Relaxed structures: R-3m NaYS2(0001) on P-3m1 Mg3Sb2(0001)

4 cells of NaYS2(0001) on 3 of Mg3Sb2(0001), with [11-20] along [1-100]; the film is strained by −0.3% and −0.3% in the plane and +0.2% along its normal. The learned potential PET-MAD placed the film on the substrate, for up to three pairs of terminations. DFT then relaxed up to 6 Å on each side of the interface, with the rest of the substrate held and the rest of the film rigid, and the same atoms of each slab alone.

The interface (36 Mg, 12 Na, 24 S, 24 Sb and 12 Y atoms), relaxed in r2SCAN+rVV10:
108
Lattice="0 7.8965 0 -6.8386 -3.9483 0 0 0 61.44" pbc="T T F"
Mg -4.561 -2.626 6.973
Mg -2.282 1.322 6.973
Mg -0.002 5.27 6.973
Sb -2.281 -1.31 7.685
Sb -4.561 2.638 7.685
Sb -0.002 2.638 7.685
Mg -4.551 0.003 9.421
Mg -6.831 3.952 9.421
Mg -2.272 3.952 9.421
Sb -6.838 1.315 11.01
Sb -2.279 1.315 11.01
Sb -4.558 5.263 11.01
Mg -2.28 -1.316 12.016
Mg -4.559 2.632 12.016
Mg 0 2.632 12.016
Mg -4.559 -2.632 13.933
Mg -2.28 1.316 13.933
Mg 0 5.264 13.933
Sb -2.28 -1.316 14.939
Sb -4.559 2.632 14.939
Sb 0 2.632 14.939
Mg -4.559 0 16.576
Mg 0 0 16.576
Mg -2.28 3.948 16.576
Sb -4.559 -2.632 18.213
Sb -2.28 1.316 18.213
Sb 0 5.264 18.213
Mg -2.28 -1.316 19.219
Mg -4.559 2.632 19.219
Mg 0 2.632 19.219
Mg -4.559 -2.632 21.136
Mg -2.28 1.316 21.136
Mg 0 5.264 21.136
Sb -2.28 -1.316 22.142
Sb -4.559 2.632 22.142
Sb 0 2.632 22.142
Mg -4.559 0 23.779
Mg 0 0 23.779
Mg -2.28 3.948 23.779
Sb -4.559 -2.632 25.417
Sb -2.28 1.316 25.417
Sb 0 5.264 25.417
Mg -2.28 -1.316 26.422
Mg -4.559 2.632 26.422
Mg 0 2.632 26.422
Mg -4.559 -2.632 28.34
Mg -2.28 1.316 28.34
Mg 0 5.264 28.34
Sb -6.838 -1.28 29.334
Sb -4.548 2.614 29.278
Sb -2.294 6.559 29.268
Mg -2.321 3.887 30.937
Mg -4.513 -0.054 30.96
Mg -4.95 2.856 32.115
Mg -1.838 6.786 32.068
Mg -6.807 -1.827 32.245
Sb -2.564 1.432 32.786
Sb -6.811 0.988 32.891
Sb -4.226 5.388 32.862
Na -2.999 3.469 35.02
Na -3.332 -0.457 35.088
Mg -6.603 1.463 35.571
S -5.53 -0.432 36.908
S -5.513 3.356 36.868
S -2.003 5.426 36.864
S -2.1 1.472 37.002
Y -4.375 -2.487 38.336
Y -0.942 -0.478 38.441
Y -4.343 1.468 38.491
Y -0.95 3.416 38.46
S -6.592 -2.484 39.931
S -3.235 -0.565 39.932
S -3.241 3.495 39.942
S -6.656 1.469 39.981
Na -5.501 -0.509 41.724
Na -2.082 1.465 41.724
Na -5.501 3.439 41.724
Na -2.082 5.413 41.724
S -4.361 -2.483 43.49
S -0.942 -0.509 43.49
S -4.361 1.465 43.49
S -0.942 3.439 43.49
Y -6.641 -2.483 45.01
Y -3.221 -0.509 45.01
Y -6.641 1.465 45.01
Y -3.221 3.439 45.01
S -5.501 -0.509 46.529
S -2.082 1.465 46.529
S -5.501 3.439 46.529
S -2.082 5.413 46.529
Na -4.361 -2.483 48.296
Na -0.942 -0.509 48.296
Na -4.361 1.465 48.296
Na -0.942 3.439 48.296
S -6.617 -2.484 50.071
S -3.247 -0.509 50.075
S -6.617 1.465 50.071
S -3.247 3.439 50.075
Y -5.525 -0.513 51.619
Y -2.059 1.462 51.555
Y -5.525 3.435 51.619
Y -2.059 5.411 51.555
S -4.345 -2.485 53.136
S -0.952 -0.509 53.078
S -4.345 1.464 53.136
S -0.952 3.439 53.078
Na -3.191 -0.511 54.49
Na -3.191 3.437 54.49

The strained slab of R-3m NaYS2(0001) alone (12 Na, 24 S and 12 Y atoms), relaxed in r2SCAN+rVV10:
48
Lattice="0 7.8965 0 -6.8386 -3.9483 0 0 0 32" pbc="T T F"
Na -3.255 -0.518 6.524
Na -3.254 3.43 6.524
S -5.492 -0.517 7.928
S -2.089 1.456 7.868
S -5.492 3.431 7.928
S -2.089 5.405 7.869
Y -4.383 -2.493 9.447
Y -0.915 -0.519 9.39
Y -4.384 1.455 9.446
Y -0.915 3.429 9.391
S -6.663 -2.493 10.935
S -3.198 -0.519 10.938
S -6.663 1.455 10.935
S -3.198 3.429 10.938
Na -5.499 -0.519 12.711
Na -2.08 1.455 12.711
Na -5.499 3.429 12.711
Na -2.08 5.403 12.711
S -4.359 -2.494 14.478
S -0.94 -0.519 14.478
S -4.359 1.455 14.478
S -0.94 3.429 14.478
Y -6.639 -2.494 15.997
Y -3.22 -0.519 15.997
Y -6.639 1.455 15.997
Y -3.22 3.429 15.997
S -5.499 -0.519 17.516
S -2.08 1.455 17.516
S -5.499 3.429 17.516
S -2.08 5.403 17.516
Na -4.359 -2.494 19.283
Na -0.94 -0.519 19.283
Na -4.359 1.455 19.283
Na -0.94 3.429 19.283
S -6.616 -2.494 21.059
S -3.245 -0.519 21.062
S -6.616 1.454 21.059
S -3.245 3.429 21.062
Y -2.058 1.452 22.543
Y -2.058 5.4 22.543
Y -5.523 -0.523 22.606
Y -5.523 3.425 22.606
S -4.344 -2.495 24.123
S -0.951 -0.52 24.065
S -4.344 1.453 24.123
S -0.951 3.429 24.065
Na -3.19 -0.521 25.477
Na -3.19 3.427 25.477
